Relaxed point defects in Ca13Al14 (C2/m)

Each is one defect in a periodic cell, named by the atoms that it adds and removes. Nearby atoms may have rearranged, and its site needn't be the most stable one. Unless it was free, the lattice is the bulk crystal's, which may come from another functional.

One Ca vacancy (Al28Ca25), relaxed in r2SCAN:
53
Lattice="0 9.81 0 4.6877 -14.715 9.1913 1.3892 44.145 -27.5809" pbc="T T T"
Al 2.104 37.908 -22.234
Al 2.104 40.572 -22.234
Ca 2.694 44.145 -22.157
Al 2.454 39.24 -19.862
Ca 1.044 32.344 -19.594
Ca 1.044 36.326 -19.594
Al 3.812 34.335 -18.988
Ca 3.547 27.532 -17.195
Ca 3.547 31.328 -17.195
Al 1.924 34.335 -16.937
Ca 5.158 34.335 -15.641
Al 4.96 29.43 -15.067
Al 2.39 25.851 -14.571
Ca 1.779 29.43 -14.56
Al 2.39 33.009 -14.571
Al 4.571 27.195 -13.75
Al 4.571 31.665 -13.75
Al 4.115 29.43 -12.325
Ca 4.013 24.525 -11.941
Ca 1.72 21.768 -11.71
Ca 1.72 27.282 -11.71
Al 0.771 24.525 -9.812
Al 3.038 16.128 -9.195
Ca 3.038 19.62 -9.195
Al 3.038 23.112 -9.195
Al 5.306 14.715 -8.577
Ca 4.357 11.958 -6.679
Ca 4.357 17.472 -6.679
Ca 2.064 14.715 -6.448
Al 1.962 9.81 -6.064
Al 1.506 7.575 -4.639
Al 1.506 12.045 -4.639
Al 3.687 6.231 -3.818
Ca 4.298 9.81 -3.83
Al 3.687 13.389 -3.818
Al 1.117 9.81 -3.322
Ca 0.919 4.905 -2.749
Al 4.153 4.905 -1.453
Ca 2.53 7.912 -1.195
Ca 2.53 11.708 -1.195
Al 0 3.558 0
Al 0 6.252 0
Al 2.265 4.905 0.598
Ca 5.033 2.914 1.204
Ca 5.033 6.896 1.204
Al 3.623 0 1.472
Ca 1.219 -1.973 2.388
Ca 1.219 1.973 2.388
Ca 3.383 -4.905 3.768
Al 3.973 -1.332 3.844
Al 3.973 1.332 3.844
Ca 3.468 -6.878 6.804
Ca 3.468 -2.932 6.804

One Al vacancy (Al27Ca26), relaxed in r2SCAN:
53
Lattice="0 9.81 0 4.6877 -14.715 9.1913 1.3892 44.145 -27.5809" pbc="T T T"
Ca 1.422 44.125 -27.512
Ca 2.639 46.382 -24.982
Al 2.18 40.18 -22.239
Ca 2.701 44.013 -22.227
Ca 4.641 37.226 -20.951
Ca 4.796 41.334 -20.877
Ca 1.026 36.354 -19.672
Al 2.558 39.308 -19.668
Ca 1.035 32.306 -19.642
Al 3.793 34.358 -19.034
Ca 3.392 37.262 -17.203
Ca 3.44 31.434 -17.121
Al 1.871 34.362 -16.955
Ca 5.051 34.361 -15.719
Al 5.024 29.367 -15.195
Al 2.346 33.047 -14.557
Al 2.381 25.882 -14.54
Ca 1.781 29.395 -14.548
Al 4.463 31.6 -13.844
Al 4.686 27.118 -13.718
Al 4.151 29.41 -12.365
Ca 4.06 24.485 -11.945
Ca 1.753 21.774 -11.732
Ca 1.736 27.272 -11.7
Al 0.757 24.532 -9.774
Al 3.041 16.129 -9.207
Ca 3.075 19.626 -9.207
Al 3.04 23.117 -9.215
Al 5.297 14.726 -8.557
Ca 4.348 11.978 -6.678
Ca 4.341 17.478 -6.677
Ca 2.029 14.74 -6.458
Al 1.992 9.822 -6.074
Al 1.514 7.617 -4.622
Al 1.518 12.028 -4.608
Al 3.703 6.239 -3.844
Ca 4.28 9.837 -3.835
Al 3.692 13.409 -3.835
Al 1.077 9.806 -3.151
Ca 0.922 4.949 -2.744
Al 4.188 4.922 -1.47
Ca 2.651 2.006 -1.226
Ca 2.669 7.835 -1.234
Al 0.008 3.515 -0.003
Al 2.256 4.929 0.599
Ca 5.041 2.927 1.221
Ca 5.074 6.923 1.195
Al 3.469 0.016 1.481
Ca 1.307 -2.25 2.546
Ca 3.549 -4.82 3.765
Al 3.998 -1.315 3.845
Al 3.934 1.361 3.875
Al 4.673 -8.354 9.151
